Relaxed point defects in As2SeS2 (P21/c)

Each is one defect in a periodic cell, named by the atoms that it adds and removes. Nearby atoms may have rearranged, and its site needn't be the most stable one. Unless it was free, the lattice is the bulk crystal's, which may come from another functional.

One Se vacancy (As24S24Se11, charge +1, atomic moments summing to 0.5 μB), relaxed in HSE06:
59
Lattice="0 9.4585 0 1.5052 0 11.3066 13.431 0 -0.7138" pbc="T T T"
As 12.144 3.128 -0.44
As 7.648 3.145 -0.221
As 3.068 3.097 0.079
S 13.445 7.546 0.364
S 9.001 7.537 0.602
S 11.521 1.259 0.711
S 4.416 7.478 0.858
S 6.915 1.349 1.006
S 2.387 1.291 1.277
Se 9.328 3.98 1.293
Se 4.762 3.947 1.605
As 12.511 6.014 1.778
Se 0.294 4.003 1.885
As 8.108 5.97 2.01
As 3.569 5.939 2.331
As 8.484 0.93 2.5
As 12.685 1.349 2.619
As 3.848 1.199 2.98
Se 11.545 8.748 3.193
Se 7.128 8.588 3.344
S 13.816 6.039 3.615
Se 2.657 8.664 3.696
S 9.471 5.979 3.804
S 11.558 2.922 3.888
S 5.001 5.994 4.055
S 8.081 2.487 4.272
S 3.074 2.748 4.472
As 13.166 7.868 4.769
As 8.775 7.793 4.984
As 4.337 7.825 5.239
As 10.165 1.883 5.266
As 6.34 1.58 5.635
As 1.736 1.566 5.834
S 11.77 6.797 6.201
S 7.42 6.622 6.344
S 9.797 3.662 6.594
S 3.003 6.662 6.623
S 5.693 3.422 6.723
S 0.959 3.344 7.014
Se 7.82 0.68 7.281
Se 3.412 0.745 7.376
As 11.189 8.486 7.568
As 6.571 8.11 7.856
As 2.168 8.227 8.07
As 11.304 3.543 8.292
As 6.911 3.439 8.636
As 2.404 3.527 8.718
Se 14.628 5.515 8.705
Se 10.174 5.519 9.035
Se 5.673 5.446 9.218
S 12.486 8.255 9.341
S 7.99 8.082 9.599
S 10.479 1.952 9.705
S 3.549 8.155 9.839
S 5.893 1.909 9.992
S 1.609 1.995 10.219
As 11.877 6.4 10.524
As 7.282 6.297 10.825
As 2.84 6.344 11.013

One Se vacancy (As24S24Se11), relaxed in HSE06:
59
Lattice="0 9.4585 0 1.5052 0 11.3066 13.431 0 -0.7138" pbc="T T T"
As 12.107 3.127 -0.377
As 7.624 3.15 -0.197
As 3.186 3.108 0.044
S 13.456 7.473 0.395
S 8.932 7.647 0.49
S 11.338 1.368 0.844
S 4.498 7.52 0.834
S 6.962 1.367 1.032
S 2.53 1.277 1.221
Se 9.259 4.074 1.327
Se 4.795 3.983 1.628
As 12.536 5.911 1.795
Se 0.349 3.916 1.892
As 8.052 6.088 1.933
As 3.602 5.994 2.287
As 12.871 1.059 2.443
As 8.318 1.348 2.834
As 3.876 1.245 3.022
Se 11.565 8.572 3.03
Se 7.092 8.781 3.392
S 13.84 5.947 3.625
S 9.375 6.076 3.746
Se 2.691 8.693 3.686
S 5.002 6.022 4.043
S 12.246 2.361 4.223
S 7.38 2.86 4.26
S 2.948 2.749 4.479
As 13.162 7.833 4.682
As 8.715 7.888 4.959
As 4.345 7.837 5.246
As 10.779 1.221 5.494
As 6.028 1.646 5.576
As 1.703 1.532 5.916
S 11.699 6.89 6.105
S 7.38 6.695 6.329
S 10.223 3.109 6.589
S 2.974 6.676 6.606
S 5.378 3.453 6.799
Se 7.702 0.766 7.102
S 1.008 3.349 7.087
As 10.968 8.583 7.408
Se 3.411 0.747 7.48
As 6.544 8.214 7.82
As 2.158 8.217 8.087
As 11.474 3.504 8.424
As 6.854 3.497 8.489
As 2.4 3.41 8.844
Se 14.659 5.448 8.765
Se 10.179 5.497 8.876
S 12.401 8.422 9.143
Se 5.68 5.492 9.22
S 7.999 8.164 9.536
S 10.554 1.962 9.833
S 3.533 8.132 9.863
S 6.071 1.959 9.988
S 1.457 1.89 10.27
As 11.795 6.565 10.352
As 7.347 6.36 10.753
As 2.872 6.304 11.038

One Se vacancy (As24S24Se11, charge -1, atomic moments summing to 0.5 μB), loosely relaxed in HSE06:
59
Lattice="0 9.4585 0 1.5052 0 11.3066 13.431 0 -0.7138" pbc="T T T"
As 12.045 3.112 -0.445
As 7.624 3.112 -0.153
As 3.2 3.104 0.035
S 13.452 7.474 0.384
S 8.918 7.52 0.563
S 11.325 1.326 0.759
S 4.502 7.517 0.841
S 7.004 1.304 1.052
S 2.556 1.265 1.204
Se 9.283 3.984 1.406
Se 4.79 3.975 1.641
Se 0.291 3.944 1.805
As 12.518 5.937 1.804
As 8.084 5.995 2.048
As 3.593 5.992 2.281
As 12.846 1.122 2.402
As 8.385 1.35 2.869
As 3.868 1.254 3.033
Se 11.585 8.619 3.065
Se 7.19 8.767 3.474
S 13.87 5.975 3.594
Se 2.668 8.702 3.682
S 9.46 6.045 3.824
S 12.233 2.575 4.025
S 4.961 6.019 4.064
S 7.364 2.862 4.238
S 2.896 2.755 4.457
As 13.166 7.836 4.729
As 8.833 7.878 5.033
As 10.771 1.438 5.348
As 4.305 7.843 5.256
As 6.087 1.623 5.596
As 1.578 1.568 5.864
S 11.738 6.877 6.156
S 14.368 3.388 6.334
S 7.429 6.714 6.369
S 10.124 3.275 6.464
S 2.926 6.687 6.61
S 5.414 3.439 6.801
Se 7.795 0.776 7.112
Se 3.31 0.753 7.413
As 11.132 8.564 7.546
As 6.599 8.247 7.842
As 2.089 8.231 8.083
As 11.394 3.475 8.319
As 6.892 3.511 8.486
Se 14.603 5.459 8.734
As 2.355 3.43 8.79
Se 10.176 5.465 8.919
Se 5.707 5.497 9.23
S 12.488 8.216 9.288
S 8.022 8.174 9.583
S 10.444 1.949 9.745
S 3.492 8.138 9.836
S 6.108 1.972 9.989
S 1.461 1.903 10.229
As 11.791 6.39 10.463
As 7.374 6.356 10.773
As 2.831 6.3 11.006

One Se vacancy (As24S24Se11, charge -2), relaxed in HSE06:
59
Lattice="0 9.4585 0 1.5052 0 11.3066 13.431 0 -0.7138" pbc="T T T"
As 12.016 3.097 -0.459
As 7.606 3.077 -0.133
As 3.181 3.098 0.038
S 13.505 7.478 0.408
S 8.904 7.457 0.572
S 11.326 1.314 0.756
S 4.532 7.517 0.834
S 7.012 1.298 1.056
S 2.563 1.256 1.212
Se 9.277 3.966 1.443
Se 4.793 3.967 1.634
Se 0.275 3.945 1.775
As 12.548 5.945 1.82
As 8.083 5.966 2.095
As 3.602 5.993 2.261
As 12.848 1.161 2.42
As 8.479 1.409 2.946
As 3.862 1.276 3.058
Se 11.622 8.629 3.078
Se 7.265 8.813 3.512
S 13.91 5.977 3.59
Se 2.659 8.713 3.682
S 9.5 6.058 3.839
S 12.165 2.583 4.008
S 4.955 6.024 4.055
S 7.313 2.891 4.226
S 2.856 2.769 4.462
As 13.168 7.824 4.775
As 8.895 7.893 5.064
As 10.549 1.492 5.236
As 4.297 7.846 5.252
As 6.114 1.611 5.604
As 1.528 1.559 5.851
S 11.712 6.922 6.186
S 14.322 3.368 6.342
S 9.975 3.324 6.401
S 7.457 6.717 6.364
S 2.927 6.677 6.603
S 5.416 3.427 6.799
Se 7.87 0.78 7.102
Se 3.27 0.726 7.391
As 11.42 8.73 7.549
As 6.649 8.261 7.828
As 2.057 8.203 8.083
As 11.281 3.47 8.257
As 6.89 3.496 8.49
Se 14.581 5.448 8.73
As 2.338 3.425 8.776
Se 10.146 5.488 8.89
Se 5.719 5.493 9.232
S 12.59 8.087 9.341
S 8.063 8.168 9.575
S 10.406 1.933 9.719
S 3.483 8.122 9.826
S 6.054 1.961 9.97
S 1.477 1.905 10.235
As 11.774 6.31 10.48
As 7.401 6.355 10.759
As 2.824 6.284 11.001
